Relaxed surfaces of Hg2As3P (C2)

Miller indices refer to the conventional cell with roughly a = 8.5 Å, b = 8.5 Å, c = 4.8 Å, beta = 117.6°. A slab's termination, or an adsorbate's site, needn't be the most stable one. Unless it was free, the lattice is the bulk crystal's, which may come from another functional.

A (111) slab (15 As, 10 Hg and 5 P atoms), relaxed in r2SCAN with the first 8 atoms held:
30
Lattice="6.0007 0 0 -1.5858 8.6789 0 0 0 27.2782" pbc="T T F"
P 1.741 4.358 11.419
As 4.693 2.137 12.93
As 2.112 4.663 13.692
Hg 2.214 7.236 13.671
As 4.538 4.392 13.866
Hg 0.927 1.607 14.094
P 3.317 0.916 14.349
As -1.317 7.374 15.859
As 3.087 0.393 7.049
As 0.761 3.054 7.14
Hg 0.509 5.408 8.04
As 2.778 2.587 8.146
Hg 3.706 8.512 8.235
P 0.118 7.838 8.449
As 3.129 5.563 9.99
As 0.517 8.061 10.747
As 2.94 7.822 10.923
Hg 2.104 1.94 10.958
Hg -0.673 5.056 11.266
As 3.723 1.246 16.614
As 0.138 0.979 16.737
Hg 3.777 3.829 16.699
Hg 0.811 6.808 17.243
P 3.266 6.204 17.278
As 0.08 3.796 18.926
As 3.667 6.455 19.566
Hg 5.087 0.359 19.664
Hg 2.509 3.224 19.686
As 0.067 6.122 19.761
P 4.778 2.662 20.519

A (100) slab (12 As, 8 Hg and 4 P atoms), relaxed in r2SCAN:
24
Lattice="4.7869 0 0 0 8.4794 0 0 0 29.8625" pbc="T T F"
Hg 4.726 0.114 7.654
As 1.874 1.787 7.786
P 0.406 2.996 9.138
As 2.775 0.06 9.334
As 4.032 1.678 10.716
Hg 1.914 4.155 10.706
As 3.68 5.821 11.561
Hg 0.874 8.467 11.717
As 4.768 4.21 13.039
P 2.392 7.044 13.065
As 1.09 5.8 14.535
Hg 3.806 8.374 14.67
Hg 2.956 4.134 15.192
As 0.886 1.56 15.327
P 4.371 2.804 16.798
As 1.995 8.45 16.824
Hg 1.102 4.228 18.145
As 3.082 1.581 18.301
As 2.73 5.918 19.146
Hg 0.061 8.395 19.156
As 3.988 4.3 20.529
P 1.57 7.235 20.725
As 0.102 6.027 22.076
Hg 2.037 4.354 22.208

A (110) slab (18 As, 12 Hg and 6 P atoms), relaxed in r2SCAN with the first 14 atoms held:
36
Lattice="6.0007 0 0 2.8487 9.0401 0 0 0 31.0163" pbc="T T F"
Hg 3.777 1.192 12.695
Hg 2.201 5.712 12.695
As 1.308 2.506 14.452
As 5.732 7.026 14.452
P 2.684 4.355 14.741
P 7.109 8.875 14.741
Hg 5.074 3.664 14.995
Hg 3.498 8.184 14.995
As 1.463 1.395 16.627
As 5.888 5.915 16.627
As 3.889 1.076 16.67
As 2.313 5.596 16.67
Hg 2.211 3.623 18.321
Hg 6.635 8.143 18.321
Hg 7.477 7.994 7.674
As 7.333 4.5 8.771
As 2.711 0.283 8.93
P 4.109 2.149 8.951
P 2.746 6.312 9.084
Hg 5.155 5.704 9.376
Hg 6.36 1.298 9.528
As 3.859 3.147 11.028
As 1.432 3.461 10.994
As 8.323 7.634 10.98
As 5.889 7.989 10.967
As 1.547 0.415 20.06
As 5.943 4.96 20.128
Hg 5.245 1.474 20.296
P 2.928 2.317 20.311
P 7.347 6.819 20.338
Hg 3.682 5.955 21.228
As 6.355 3.638 22.215
As 6.886 8.206 22.223
As 2.783 3.49 22.285
As 4.46 8.396 22.253
Hg 6.596 5.919 23.35

A (021) slab (15 As, 10 Hg and 5 P atoms), relaxed in r2SCAN with the first 10 atoms held:
30
Lattice="6.3253 0 0 -2.7119 8.0487 0 0 0 27.9898" pbc="T T F"
P 1.335 3.756 11.417
As 4.305 5.932 11.929
Hg 4.355 2.435 13.064
As 0.708 4.295 13.589
Hg 2.19 6.383 13.856
As 1.493 0.709 13.991
P 5.533 0.689 14.415
As 2.177 2.865 14.926
Hg -0.484 7.417 16.061
As 4.906 1.228 16.586
As 1.343 2.361 7.195
As -0.566 6.811 7.932
Hg 5.215 1.707 8.035
Hg 2.402 4.597 8.008
P 3.444 6.881 8.266
As 2.68 1.052 8.791
Hg 0.135 5.573 10.092
As 2.87 7.309 10.503
Hg 0.586 1.432 10.9
As 3.621 3.767 11
Hg 0.015 3.35 16.818
As 2.969 5.702 16.959
P 0.681 5.682 17.445
As 3.663 7.837 17.924
Hg 3.77 4.31 18.982
As 0.035 6.221 19.619
Hg 4.205 0.305 19.77
P 4.842 2.613 20.428
As 0.692 2.623 20.784
As 1.593 4.772 20.804
